Relaxed structures: Fm-3m ZrN(100) on P-6m2 WN(10-10)

4 cells of ZrN(100) on 5 of WN(10-10), with [01-1] along [2-423]; the film is strained by −0.3% and −1.8% in the plane and +0.6% along its normal. The learned potential PET-MAD placed the film on the substrate, for up to three pairs of terminations. DFT then relaxed up to 6 Å on each side of the interface, with the rest of the substrate held and the rest of the film rigid, and the same atoms of each slab alone.

The interface (49 N, 25 W and 24 Zr atoms), relaxed in r2SCAN+rVV10:
98
Lattice="-5.6898 2.8878 0 -2.8449 -5.7755 0 0 0 38.4" pbc="T T F"
W -5.689 -2.89 6.939
W -2.845 -2.89 6.939
W -5.689 -0.002 6.939
W -2.845 -0.002 6.939
W -5.689 2.885 6.939
N -4.266 -4.334 7.651
N -7.111 -1.446 7.651
N -4.267 -1.446 7.651
N -1.422 -1.446 7.651
N -4.266 1.442 7.651
W -7.114 -2.889 9.305
W -4.269 -2.889 9.305
W -1.424 -2.889 9.305
W -4.269 -0.001 9.305
W -1.424 -0.001 9.305
N -5.69 -4.33 10.15
N -2.845 -4.33 10.15
N -5.69 -1.442 10.15
N -2.845 -1.442 10.15
N -5.69 1.445 10.15
W -5.69 -2.888 11.784
W -2.845 -2.888 11.784
W -5.69 0 11.784
W -2.845 0 11.784
W 0 0 11.784
N -4.267 -4.332 12.605
N -7.112 -1.444 12.605
N -4.267 -1.444 12.605
N -1.422 -1.444 12.605
N -4.267 1.444 12.605
W -7.09 -2.891 14.24
W -4.29 0.005 14.239
W -1.423 0.001 14.232
W -4.258 -2.899 14.286
W -1.433 -2.875 14.286
N -2.824 -4.365 15.039
N -5.69 -1.443 15.018
N -2.867 -1.409 15.039
N -2.838 1.409 15.025
N -5.697 1.48 15.025
W -5.705 -2.887 16.674
W -2.845 -2.888 16.703
W -5.676 0 16.674
W -2.84 0.014 16.688
W -5.695 2.874 16.688
N -4.191 -4.433 17.493
N -4.357 -1.515 17.481
N -7.024 -1.373 17.481
N -1.499 -1.343 17.493
N -4.267 1.444 17.476
Zr -5.69 -1.444 19.4
Zr -1.423 0 19.414
Zr -4.268 1.444 19.685
Zr -2.845 -2.888 19.858
N -4.99 -3.588 19.98
N -7.839 -2.17 19.984
N -3.542 -0.719 19.984
N -6.391 0.7 19.98
N -2.845 -2.888 22.08
Zr -7.826 -2.178 22.146
N -5.69 -1.444 22.133
Zr -3.555 -0.711 22.146
N -1.423 0 22.125
N -4.268 1.443 22.104
Zr -4.99 -3.607 22.152
Zr -6.39 0.719 22.152
N -4.979 -3.61 24.471
Zr -2.846 -2.888 24.471
N -7.824 -2.166 24.471
Zr -5.69 -1.444 24.471
N -3.557 -0.722 24.471
Zr -1.423 0 24.471
N -6.402 0.722 24.471
Zr -4.268 1.444 24.471
Zr -4.979 -3.61 26.774
N -2.846 -2.888 26.774
Zr -7.824 -2.166 26.774
N -5.69 -1.444 26.774
Zr -3.557 -0.722 26.774
N -1.423 0 26.774
Zr -6.402 0.722 26.774
N -4.268 1.444 26.774
N -4.978 -3.612 29.091
Zr -2.847 -2.889 29.058
N -7.823 -2.168 29.091
Zr -5.692 -1.445 29.058
N -3.556 -0.724 29.091
Zr -1.424 -0.001 29.058
N -6.401 0.72 29.091
Zr -4.269 1.443 29.058
Zr -4.979 -3.61 31.252
Zr -7.824 -2.166 31.252
Zr -3.557 -0.722 31.252
Zr -6.402 0.721 31.252
N -2.844 -2.889 31.462
N -5.689 -1.445 31.462
N -1.421 -0.001 31.462
N -4.266 1.443 31.462

The strained slab of Fm-3m ZrN(100) alone (24 N and 24 Zr atoms), relaxed in r2SCAN+rVV10:
48
Lattice="-5.6898 2.8878 0 -2.8449 -5.7755 0 0 0 25.6" pbc="T T F"
N -4.978 -3.611 6.998
N -7.822 -2.167 6.998
N -3.555 -0.723 6.998
N -6.4 0.721 6.998
Zr -2.844 -2.889 7.173
Zr -5.689 -1.445 7.173
Zr -1.422 -0.001 7.173
Zr -4.266 1.443 7.173
N -2.844 -2.889 9.337
N -5.689 -1.445 9.337
N -1.422 -0.001 9.337
N -4.266 1.443 9.337
Zr -4.978 -3.611 9.382
Zr -7.823 -2.167 9.382
Zr -3.555 -0.723 9.382
Zr -6.4 0.721 9.382
N -4.978 -3.611 11.649
Zr -2.844 -2.889 11.649
N -7.823 -2.167 11.649
Zr -5.689 -1.445 11.649
N -3.555 -0.723 11.649
Zr -1.422 -0.001 11.649
N -6.4 0.721 11.649
Zr -4.266 1.442 11.649
Zr -4.978 -3.611 13.952
N -2.844 -2.889 13.952
Zr -7.823 -2.167 13.952
N -5.689 -1.445 13.952
Zr -3.555 -0.723 13.952
N -1.422 -0.001 13.952
Zr -6.4 0.721 13.952
N -4.266 1.442 13.952
Zr -2.845 -2.89 16.236
Zr -5.69 -1.446 16.236
Zr -1.423 -0.002 16.236
Zr -4.268 1.442 16.236
N -4.977 -3.613 16.269
N -7.821 -2.169 16.269
N -3.554 -0.725 16.269
N -6.399 0.719 16.269
Zr -4.978 -3.611 18.43
Zr -7.822 -2.167 18.43
Zr -3.555 -0.723 18.43
Zr -6.4 0.72 18.43
N -2.842 -2.89 18.64
N -5.687 -1.446 18.64
N -1.42 -0.002 18.64
N -4.265 1.442 18.64
